Relaxed structures: amorphous Sb22Ge14Te64

A learned potential made each cell by melting and quenching, and DFT then relaxed it at 0 K.

A cell of the glass, with its volume free (14 Ge, 22 Sb and 64 Te atoms), relaxed in r2SCAN+rVV10:
100
Lattice="15.0482 0 0 0 15.0482 0 0 0 15.0482" pbc="T T T"
Te 1.936 7.034 0.019
Te 13.172 6.582 0.113
Ge 1.792 9.701 0.584
Te 9.385 11.214 0.723
Te 5.802 9.393 0.903
Sb 7.436 5.097 1.039
Te 3.411 12.965 1.016
Te 7.038 15.023 0.957
Te 13.812 2.641 1.094
Te 4.225 3.728 1.071
Ge 11.884 4.492 1.441
Te 9.496 7.092 1.473
Te 11.71 10.02 1.672
Ge 3.901 6.358 1.916
Te 11.541 14.24 1.9
Te 9.354 2.66 1.973
Ge 0.142 6.768 1.968
Ge 13.403 12.213 2.36
Te 3.837 9.168 2.961
Te 14.963 9.183 3.02
Te 0.443 14.589 3.05
Sb 2.296 2.977 3.09
Sb 13.149 1.087 3.38
Te 6.16 12.171 3.454
Te 6.469 5.844 3.601
Sb 7.877 8.339 3.628
Te 1.875 5.68 3.862
Te 12.994 5.488 4.084
Te 5.011 14.849 4.084
Ge 10.278 5.419 4.154
Te 8.717 12.698 4.378
Te 8.63 1.834 4.513
Ge 12.348 8.779 4.511
Te 4.449 2.671 4.963
Te 12.107 11.511 4.996
Te 5.179 8.547 5.474
Te 1.375 11.549 5.501
Te 0.305 2.683 5.627
Sb 1.327 0.036 5.721
Te 9.805 7.631 5.675
Te 10.612 3.228 5.832
Sb 1.408 8.762 5.944
Sb 5.334 11.615 6.346
Te 8.099 10.982 6.604
Te 14.065 5.669 6.725
Te 5.65 14.549 6.779
Te 3.483 5.526 7
Te 13.795 8.437 7.119
Sb 14.008 11.802 7.085
Te 7.643 4.499 7.226
Te 14.018 14.656 7.183
Sb 2.811 2.78 7.411
Te 10.544 14.028 7.541
Sb 8.682 1.041 7.897
Te 6.962 8.433 8.176
Te 2.561 8.962 8.644
Ge 2.204 12.422 8.777
Te 11.174 10.295 8.946
Te 11.198 6.525 8.977
Sb 5.769 5.565 9.124
Ge 9.349 4.724 9.185
Sb 1.66 6.36 9.152
Te 10.679 2.477 9.438
Te 4.887 11.907 9.397
Te 5.065 2.752 9.488
Sb 9.273 12.5 9.612
Te 2.796 14.878 9.731
Te 0.621 3.183 10.156
Te 7.417 14.919 10.179
Sb 9.408 8.342 10.282
Sb 5.382 9.335 10.418
Te 0.071 11.668 10.535
Sb 0.272 0.422 10.946
Te 7.922 5.489 11.248
Te 14.498 7.494 11.245
Ge 12.346 10.675 11.421
Te 3.357 6.085 11.473
Sb 3.182 3.263 11.601
Te 11.057 12.979 11.804
Te 7.559 10.677 11.865
Ge 8.489 1.702 11.963
Sb 12.18 3.983 12.01
Ge 0.727 9.725 12.152
Te 12.403 1.195 12.414
Te 11.008 8.412 12.738
Te 5.088 13.844 12.664
Te 3.181 9.916 13.038
Te 6.28 2.893 13.148
Sb 14.664 5.285 13.101
Sb 2.304 13.05 13.454
Te 1.248 0.75 13.601
Te 8.961 14.802 13.898
Sb 8.611 9.023 14.15
Te 10.351 4.18 14.162
Te 14.274 10.019 14.341
Sb 4.737 0.956 14.523
Te 14.436 12.789 14.54
Te 5.59 6.934 14.631
Ge 11.167 1.312 14.965
Ge 5.935 12.608 14.988

A cell of the glass, with its volume free (14 Ge, 22 Sb and 64 Te atoms), relaxed in r2SCAN+rVV10:
100
Lattice="15.1044 0 0 0 15.1044 0 0 0 15.1044" pbc="T T T"
Te 12.484 3.934 0.103
Te 5.754 15.081 0.155
Sb 8.104 13.178 0.303
Te 10.646 7.152 0.74
Sb 1.07 9.124 0.685
Te 13.38 15.017 0.704
Te 10.25 11.036 0.805
Ge 3.325 1.76 1.089
Ge 10.783 1.663 1.183
Te 8.535 3.424 1.43
Te 7.169 7.517 1.368
Te 14.13 11.199 1.684
Te 14.592 7.052 1.811
Ge 4.678 7.694 1.887
Te 0.991 3.062 2.24
Te 6.606 12.065 2.429
Te 2.123 13.936 2.381
Te 9.681 14.557 2.363
Te 3.515 9.905 2.934
Sb 8.509 9.959 2.852
Sb 12.614 9.196 3.063
Sb 14.44 0.793 3.196
Te 4.738 2.363 3.41
Te 11.912 2.278 3.633
Te 4.188 6.065 3.973
Sb 0.849 11.837 4.046
Sb 7.498 0.224 4.068
Te 10.753 11.395 4.211
Te 10.377 6.753 4.464
Sb 7.476 6.177 4.583
Te 8.202 2.942 4.793
Te 3.533 0.008 4.906
Sb 2.274 2.757 4.915
Te 13.606 13.221 4.949
Te 13.625 4.815 4.96
Ge 4.192 8.489 4.996
Te 14.315 9.142 5.326
Te 6.798 8.919 5.47
Te 1.087 5.605 5.711
Sb 11.557 0.595 6.213
Te 8.898 14.474 6.364
Te 14.763 1.732 6.518
Te 2.177 12.996 6.609
Te 10.804 10.952 6.945
Ge 15.039 14.299 6.861
Te 2.673 9.23 6.969
Te 5.879 12.162 6.984
Te 11.057 6.976 7.143
Sb 7.224 2.817 7.438
Te 7.587 5.599 7.429
Te 10.823 3.066 7.508
Ge 12.739 9.159 7.524
Te 4.348 3.119 7.565
Ge 12.896 4.928 7.582
Sb 4.365 5.932 8.078
Ge 1.678 5.479 8.31
Sb 5.201 9.682 8.289
Sb 5.613 14.457 8.584
Ge 13.954 13.547 8.949
Te 11.435 14.199 8.955
Te 14.493 11.029 9.369
Te 0.097 7.222 9.465
Te 8.254 10.388 9.601
Te 2.971 14.669 9.597
Te 1.08 3.332 9.745
Sb 12.171 1.98 10.033
Sb 9.09 7.698 10.209
Te 3.867 10.994 10.466
Te 9.377 1.691 10.641
Te 4.689 6.286 10.835
Te 11.79 8.255 10.756
Te 15.078 14.832 10.946
Ge 14.722 5.12 11.014
Te 7.065 13.784 10.967
Te 12.164 4.698 11.128
Ge 6.396 11.278 11.29
Te 5.514 2.088 11.36
Te 10.6 11.781 11.665
Sb 0.233 11.743 12.039
Sb 3.196 3.761 12.348
Sb 4.172 14.858 12.282
Te 12.667 0.338 12.452
Te 8.813 4.858 12.564
Te 0.63 8.9 12.841
Te 8.044 7.652 12.893
Sb 3.624 9.042 12.86
Te 9.584 0.603 13.167
Te 1.99 1.314 13.376
Te 0.622 5.253 13.404
Sb 10.77 9.361 13.352
Te 12.767 11.745 13.439
Te 6.709 10.369 13.684
Sb 6.981 2.294 14.055
Ge 14.192 1.913 14.176
Te 3.768 11.506 14.464
Ge 13.216 6.526 14.579
Te 1.382 12.977 14.773
Ge 10.008 4.844 14.92
Te 4.683 3.949 14.982
Te 3.08 6.969 15.063

A cell of the glass, with its volume free (14 Ge, 22 Sb and 64 Te atoms), relaxed in r2SCAN+rVV10:
100
Lattice="15.0601 0 0 0 15.0601 0 0 0 15.0601" pbc="T T T"
Te 1.051 2.567 0.007
Ge 7.15 3.549 0.202
Ge 7.286 6.113 0.151
Te 11.698 10.668 0.548
Te 3.584 13.43 0.529
Te 13.036 5.082 0.975
Te 9.561 7.421 1.021
Ge 2.941 4.307 1.133
Te 12.312 1.216 1.241
Te 7.47 11.424 1.206
Te 4.569 2.187 1.9
Te 5.479 6.728 1.959
Te 15.004 11.541 2.203
Sb 14.221 2.946 2.436
Ge 15.027 8.949 2.35
Sb 11.994 13.541 2.522
Te 9.23 14.456 2.537
Te 8.501 3.672 2.634
Te 3.599 10.781 2.915
Te 0.902 14.919 2.902
Te 2.139 7.963 3.474
Sb 6.259 9.727 3.563
Sb 10.645 1.694 3.73
Te 9.041 8.036 3.695
Te 1.284 5.251 3.758
Te 13.075 7.912 3.757
Sb 2.756 1.594 4.123
Ge 6.952 1.832 4.071
Te 10.465 11.259 4.051
Sb 7.057 5.912 4.235
Sb 1.706 12.496 4.351
Te 12.213 4.256 4.727
Te 4.35 14.455 5.051
Te 12.311 14.73 5.123
Ge 12.346 9.934 5.257
Te 6.765 11.914 5.349
Te 5.305 3.609 5.446
Ge 9.655 13.683 5.372
Te 5.136 7.725 5.64
Te 8.826 1.45 6.142
Sb 14.545 5.514 6.079
Te 14.013 11.74 6.23
Sb 8.62 10.234 6.716
Te 0.435 2.913 6.769
Sb 0.522 9.449 6.931
Te 3.061 10.661 6.934
Te 8.658 5.94 7.077
Te 11.59 8.564 7.389
Sb 11.019 3.575 7.513
Ge 3.681 14.544 7.608
Sb 6.958 3.595 7.769
Te 1.978 6.635 7.815
Ge 6.522 7.27 7.834
Te 1.101 14.638 7.852
Sb 2.799 3.96 8.196
Te 9.625 12.468 8.163
Te 12.113 1.134 8.341
Te 4.704 12.415 8.698
Te 12.985 5.3 8.907
Sb 12.062 10.961 8.94
Te 4.868 1.332 9.084
Te 7.155 9.44 9.089
Te 5.48 5.463 9.412
Te 6.89 14.469 9.42
Sb 14.18 2.768 9.581
Te 14.685 9.386 9.669
Sb 1.085 11.817 10.137
Te 9.354 3.931 10.212
Ge 0.634 0.351 10.444
Te 13.737 13.41 10.432
Te 10.142 7.264 10.504
Te 3.81 8.323 10.482
Sb 1.416 6.789 10.769
Te 1.932 3.921 10.91
Te 10.63 9.944 11.248
Te 10.385 14.704 11.21
Te 2.998 14.417 11.66
Sb 8.052 1.221 11.916
Te 5.553 3.134 12.274
Ge 10.863 3.869 12.303
Te 5.987 11.345 12.296
Te 12.987 2.316 12.395
Ge 5.038 8.915 12.722
Te 1.395 10.775 12.734
Te 11.425 6.384 12.865
Te 7.208 7.416 12.906
Sb 13.015 11.867 13.216
Te 10.493 13.158 13.549
Ge 1.787 13.174 13.63
Sb 14.578 4.581 13.715
Sb 4.379 0.964 13.923
Te 4.238 5.038 13.896
Te 6.864 14.708 14.001
Te 9.486 2.54 14.141
Te 1.582 6.869 14.083
Sb 9.189 9.95 14.424
Te 14.524 14.098 14.36
Ge 5.248 11.466 14.771
Te 14.391 8.396 14.917
Te 3.794 9.304 15.027

A cell of the glass, with its volume free (14 Ge, 22 Sb and 64 Te atoms), relaxed in r2SCAN+rVV10:
100
Lattice="15.1994 0 0 0 15.1994 0 0 0 15.1994" pbc="T T T"
Sb 3.003 2.923 0.246
Sb 13.62 3.262 0.258
Te 8.269 4.22 0.51
Sb 0.945 10.008 0.533
Te 1.788 7.196 0.587
Te 12.11 5.618 0.836
Ge 6.785 6.623 0.763
Te 6.409 13.616 0.93
Sb 7.206 1.518 1.112
Te 9.406 11.202 1.363
Ge 2.055 14.93 1.749
Te 5.56 9.301 1.835
Te 4.925 5.048 2.234
Te 3.039 12.589 2.343
Te 11.958 1.656 2.452
Sb 14.871 7.129 2.535
Te 3.847 1.466 2.556
Te 10.676 13.281 2.682
Ge 10.553 4.334 2.773
Te 13.144 11.929 3.106
Te 8.878 6.677 3.196
Sb 3.707 7.463 3.162
Te 15.111 14.88 3.187
Te 0.609 9.731 3.376
Te 0.629 3.144 3.474
Te 8.599 1.63 3.872
Ge 13.328 2.861 4.308
Te 1.263 5.677 4.445
Te 11.744 9.745 4.36
Sb 6.793 4.885 4.548
Sb 1.511 12.942 4.785
Te 6.197 13.675 4.932
Te 12.102 4.99 5.117
Te 7.795 10.163 5.355
Sb 10.12 11.804 5.503
Ge 6.855 0.891 5.632
Te 5.449 7.157 5.561
Te 9.414 7.946 5.623
Te 2.396 0.12 6.053
Te 11.478 14.587 6.094
Te 5.005 2.728 6.179
Te 3.782 10.883 6.241
Te 13.828 1.016 6.282
Sb 14.402 8.607 6.299
Sb 10.017 2.672 6.783
Ge 5.231 12.808 7.204
Te 8.351 4.918 7.288
Te 14.683 11.243 7.33
Te 1.576 7.571 7.644
Te 14.964 4.68 7.672
Te 8.126 0.704 7.905
Ge 3.644 14.438 8.157
Te 10.694 11.129 8.278
Ge 13.726 2.572 8.434
Ge 6.381 9.275 8.434
Te 12.793 7.823 8.513
Ge 11.512 13.574 8.569
Sb 6.248 3.247 8.731
Sb 2.106 3.173 8.842
Te 4.568 5.649 8.755
Sb 2.122 10.368 8.822
Te 7.053 11.951 8.882
Te 11.307 2.847 9.395
Ge 13.286 10.542 9.666
Te 4.293 1.11 9.849
Sb 10.074 5.926 9.802
Te 8.837 8.627 9.817
Te 13.775 13.394 9.934
Sb 15.173 7.109 10.046
Te 2.361 13.085 9.96
Te 0.207 1.433 10.087
Te 4.371 9.125 10.421
Te 10.048 14.608 10.506
Te 2.889 4.942 10.91
Te 0.394 9.677 11.227
Sb 5.09 11.887 11.317
Sb 13.628 4.106 11.57
Te 8.25 4.639 11.566
Te 12.16 6.587 11.878
Ge 11.973 13.496 11.881
Te 6.865 14.362 12.007
Sb 7.315 7.43 12.125
Te 11.145 11.115 12.496
Te 6.881 10.383 13.214
Te 11.875 2.54 13.251
Te 0.396 4.533 13.528
Te 3.322 12.669 13.714
Te 13.253 14.863 13.715
Te 5.107 1.939 13.78
Ge 10.224 5.209 13.846
Te 4.993 6.46 13.84
Te 14.887 12.53 14.045
Ge 5.157 14.47 13.952
Te 9.218 7.769 14.208
Sb 8.565 13.12 14.331
Sb 4.51 9.295 14.401
Te 1.271 0.799 14.695
Te 9.539 0.58 15.051
Te 13.642 8.854 15.081
Sb 12.446 11.412 15.094

A cell of the glass, with its volume free (14 Ge, 22 Sb and 64 Te atoms), relaxed in r2SCAN+rVV10:
100
Lattice="15.0941 0 0 0 15.0941 0 0 0 15.0941" pbc="T T T"
Te 9.437 0.484 0.037
Sb 7.476 5.78 0.028
Te 6.101 3.072 0.167
Sb 5.507 9.811 0.164
Te 12.434 3.149 0.592
Ge 7.731 13.764 1.032
Te 4.937 6.776 1.081
Te 3.348 0.9 1.211
Te 14.564 6.859 1.188
Te 9.835 12.281 1.626
Sb 2.763 3.645 1.867
Te 13.993 12.24 2.049
Sb 11.686 5.466 2.061
Sb 1.683 12.062 2.196
Te 8.8 5.202 2.545
Te 14.492 0.557 2.725
Ge 8.025 2.321 2.717
Sb 8.681 9.904 2.724
Te 5.226 11.111 2.69
Te 11.328 8.881 2.829
Te 2.249 7.956 2.91
Ge 1.828 14.677 2.933
Te 6.625 14.767 3.256
Te 0.503 3.26 3.524
Te 10.587 1.421 3.695
Te 6.23 7.39 4.224
Ge 1.256 5.923 4.435
Sb 9.349 14.039 4.387
Sb 4.154 9.258 4.608
Te 12.283 4.32 4.652
Te 4.374 2.73 4.813
Te 7.069 3.35 5.147
Te 12.095 12.731 5.238
Te 1.38 11.983 5.291
Te 2.515 0.026 5.419
Te 13.835 6.643 5.439
Te 14.793 9.689 5.459
Sb 11.647 9.89 5.613
Te 8.833 10.865 5.664
Sb 14.747 14.279 5.774
Ge 7.74 8.496 6.13
Ge 6.174 14.918 6.234
Te 9.686 6.755 6.391
Ge 10.029 2.153 6.483
Te 2.563 6.419 6.731
Te 5.678 12.297 6.79
Te 8.738 14.877 7.157
Te 12.482 1.073 7.482
Sb 3.968 3.26 7.689
Ge 11.86 13.527 7.921
Te 0.15 6.528 8.134
Te 1.258 2.553 8.212
Te 6.457 9.081 8.303
Te 5.884 6.351 8.388
Te 2.664 10.039 8.43
Sb 14.624 10.026 8.449
Sb 3.39 12.849 8.351
Te 5.029 0.733 8.527
Te 14.574 13.026 8.456
Te 11.562 9.78 8.698
Te 8.527 3.612 8.869
Ge 9.618 6.032 8.936
Te 12.103 5.768 9.799
Te 8.562 12.121 10.034
Ge 11.327 11.957 10.237
Sb 10.836 3.059 10.564
Ge 4.515 6.706 10.577
Te 1.885 6.836 10.728
Te 10.668 0.164 10.762
Te 4.64 2.837 10.942
Sb 1.626 3.103 10.997
Te 4.287 12.685 11.042
Te 8.667 7.43 11.091
Sb 13.61 0.019 11.333
Sb 2.76 10.264 11.297
Te 14.683 11.013 11.434
Ge 11.447 8.015 11.503
Te 5.337 8.953 11.548
Te 13.703 2.846 11.695
Te 6.961 0.453 11.829
Te 1.695 0.379 11.903
Sb 8.347 10.15 12.209
Te 14.314 8.435 12.402
Te 5.181 5.083 12.496
Sb 9.023 13.719 12.528
Te 11.013 10.619 12.834
Te 9.419 3.98 12.895
Ge 7.878 2.023 13.681
Te 3.005 7.038 13.907
Te 11.258 6.806 14.033
Te 13.082 14.319 14.016
Sb 13.898 5.017 14.147
Te 6.239 12.607 14.29
Te 1.467 3.772 14.415
Ge 14.408 11.962 14.4
Te 1.823 13.03 14.42
Sb 0.743 0.658 14.606
Te 2.284 9.569 14.635
Sb 12.988 8.908 14.987
Te 8.309 8.773 15.074

A cell of the glass, with its volume free (14 Ge, 22 Sb and 64 Te atoms), relaxed in r2SCAN+rVV10:
100
Lattice="15.0439 0 0 0 15.0439 0 0 0 15.0439" pbc="T T T"
Te 14.069 6.903 0.394
Te 4.54 11.944 0.743
Ge 2.035 13.278 0.945
Sb 1.448 5.634 1.281
Te 7.645 9.674 1.256
Sb 5.925 14.47 1.311
Te 4.793 4.037 1.443
Te 11.931 3.494 1.467
Te 10.614 7.392 1.606
Ge 9.268 11.864 1.626
Te 7.998 1.784 1.752
Ge 14.133 9.918 1.811
Te 11.513 14.421 2.043
Sb 14.321 2.047 2.211
Te 2.514 0.486 2.427
Ge 12.726 5.905 2.635
Te 3.565 8.75 2.831
Te 0.282 12.341 2.78
Ge 5.764 6.131 3.014
Sb 5.693 10.633 3.018
Te 0.423 4.261 3.544
Sb 9.452 0.304 3.737
Te 8.178 4.751 3.688
Te 0.04 8.211 3.74
Te 7.831 12.984 3.673
Te 11.266 10.559 3.752
Ge 9.558 6.963 3.981
Ge 3.968 3.087 4.068
Sb 12.657 13.038 4.399
Sb 2.026 10.398 4.603
Te 13.4 1.255 4.873
Te 6.028 1.587 4.949
Sb 1.767 14.338 4.89
Te 7.944 8.66 5.121
Te 4.031 12.664 5.088
Te 4.474 5.451 5.319
Te 11.433 6.193 5.606
Sb 12.976 8.884 5.836
Ge 9.471 10.997 5.837
Sb 7.139 3.931 6.291
Te 2.619 1.759 6.376
Te 14.507 11.478 6.536
Te 10.85 13.786 6.542
Sb 1.215 6.272 6.639
Ge 0.003 1.825 6.842
Te 9.769 2.677 6.82
Te 2.98 8.779 6.857
Te 7.613 14.076 7.538
Te 8.504 6.789 7.612
Te 14.199 4.147 7.727
Te 10.958 9.737 7.949
Te 6.61 10.71 7.994
Te 14.273 7.627 8.215
Sb 12.322 12.2 8.43
Te 2.61 12.687 8.404
Sb 4.959 15.022 8.433
Ge 8.396 1.322 8.532
Te 14.134 0.135 8.641
Te 2.862 5.34 8.725
Sb 1.104 9.946 8.653
Te 6.205 7.978 8.889
Te 6.157 2.526 9.141
Ge 11.781 2.833 9.874
Te 8.613 5.037 9.941
Sb 0.85 4.063 10.204
Sb 8.321 9.99 10.158
Sb 0.997 13.857 10.426
Sb 4.552 11.213 10.542
Te 2.724 1.06 10.7
Te 3.034 8.632 10.736
Te 9.786 1.131 10.807
Te 11.228 5.481 10.754
Te 6.183 13.907 10.771
Te 10.04 12.367 10.865
Te 5.608 5.498 11.173
Te 14.199 10.915 11.206
Te 14.53 6.119 11.612
Te 13.503 2.047 11.897
Sb 11.53 10.249 11.992
Ge 4.166 14.585 12.311
Te 6.664 10.422 12.422
Te 3.263 4.639 12.516
Te 2.885 12.309 12.613
Te 8.149 2.645 12.78
Te 12.478 14.611 12.796
Te 8.616 7.998 12.976
Sb 2.169 7.242 13.137
Ge 6.427 6.578 13.402
Te 10.592 6.054 13.634
Ge 14.54 11.664 13.745
Sb 13.361 4.431 13.901
Te 0.048 14.234 14.106
Te 4.435 1.002 14.406
Te 11.992 11.572 14.462
Te 7.92 13.522 14.505
Sb 9.533 0.858 14.622
Te 4.589 7.928 14.618
Te 0.895 3.369 14.658
Te 7.201 4.605 14.993
Te 1.18 10.115 15.006
